Relaxed structures from a DFT study of Sc on Al's site in Al3Sc (Pm-3m)

They can include metastable forms and reference structures, such as a clean host or a free molecule. Learned potentials proposed many of the starting structures, and made any amorphous part.

A periodic cell (Al80Sc28), relaxed in r2SCAN:
108
Lattice="12.259 0 0 0 12.259 0 0 0 12.259" pbc="T T T"
Al 6.13 6.133 0
Sc 0 8.173 0.006
Al 6.13 10.213 0
Sc 0 2.043 2.043
Al 4.072 2.043 2.043
Al 8.187 2.043 2.043
Al 2.045 4.107 2.043
Al 6.13 4.089 2.043
Al 10.214 4.107 2.043
Al 0 6.124 2.043
Al 4.086 6.131 2.043
Al 8.173 6.131 2.043
Al 2.053 8.173 2.043
Al 6.13 8.173 2.043
Al 10.206 8.173 2.043
Al 0 10.221 2.043
Al 4.086 10.215 2.043
Al 8.173 10.215 2.043
Al 2.045 12.238 2.043
Al 10.214 12.238 2.043
Al 6.13 12.257 2.043
Al 2.045 2.043 4.107
Al 6.13 2.043 4.089
Al 10.214 2.043 4.107
Sc 0 4.146 4.146
Sc 4.098 4.092 4.092
Sc 8.161 4.092 4.092
Al 2.056 6.14 4.09
Al 6.13 6.133 4.087
Al 10.203 6.14 4.09
Sc 0 8.173 4.08
Sc 4.09 8.173 4.088
Sc 8.169 8.173 4.088
Al 2.056 10.206 4.09
Al 6.13 10.213 4.087
Al 10.203 10.206 4.09
Sc 0 12.199 4.146
Sc 4.098 12.254 4.092
Sc 8.161 12.254 4.092
Al 6.13 0 6.133
Al 0 2.043 6.124
Al 4.086 2.043 6.131
Al 8.173 2.043 6.131
Al 2.056 4.09 6.14
Al 6.13 4.087 6.133
Al 10.203 4.09 6.14
Al 0 6.146 6.146
Al 4.091 6.132 6.132
Al 8.168 6.132 6.132
Al 2.045 8.173 6.133
Al 6.13 8.173 6.132
Al 10.214 8.173 6.133
Al 0 10.2 6.146
Al 4.091 10.213 6.132
Al 8.168 10.213 6.132
Al 2.056 12.256 6.14
Al 10.203 12.256 6.14
Sc 0 0.006 8.173
Al 2.053 2.043 8.173
Al 6.13 2.043 8.173
Al 10.206 2.043 8.173
Sc 0 4.08 8.173
Sc 4.09 4.088 8.173
Sc 8.169 4.088 8.173
Al 2.045 6.133 8.173
Al 6.13 6.132 8.173
Al 10.214 6.133 8.173
Sc 0 8.173 8.173
Sc 4.089 8.173 8.173
Sc 8.17 8.173 8.173
Al 2.045 10.213 8.173
Al 6.13 10.214 8.173
Al 10.214 10.213 8.173
Sc 4.09 12.257 8.173
Sc 8.169 12.257 8.173
Al 6.13 0 10.213
Al 0 2.043 10.221
Al 4.086 2.043 10.215
Al 8.173 2.043 10.215
Al 2.056 4.09 10.206
Al 6.13 4.087 10.213
Al 10.203 4.09 10.206
Al 0 6.146 10.2
Al 4.091 6.132 10.213
Al 8.168 6.132 10.213
Al 2.045 8.173 10.213
Al 6.13 8.173 10.214
Al 10.214 8.173 10.213
Al 0 10.2 10.2
Al 4.091 10.213 10.213
Al 8.168 10.213 10.213
Al 2.056 12.256 10.206
Al 10.203 12.256 10.206
Al 2.045 2.043 12.238
Al 10.214 2.043 12.238
Sc 0 4.146 12.199
Sc 0 12.199 12.199
Al 6.13 2.043 12.257
Sc 4.098 4.092 12.254
Sc 8.161 4.092 12.254
Al 2.056 6.14 12.256
Al 10.203 6.14 12.256
Sc 4.09 8.173 12.257
Sc 8.169 8.173 12.257
Al 2.056 10.206 12.256
Al 10.203 10.206 12.256
Sc 4.098 12.254 12.254
Sc 8.161 12.254 12.254
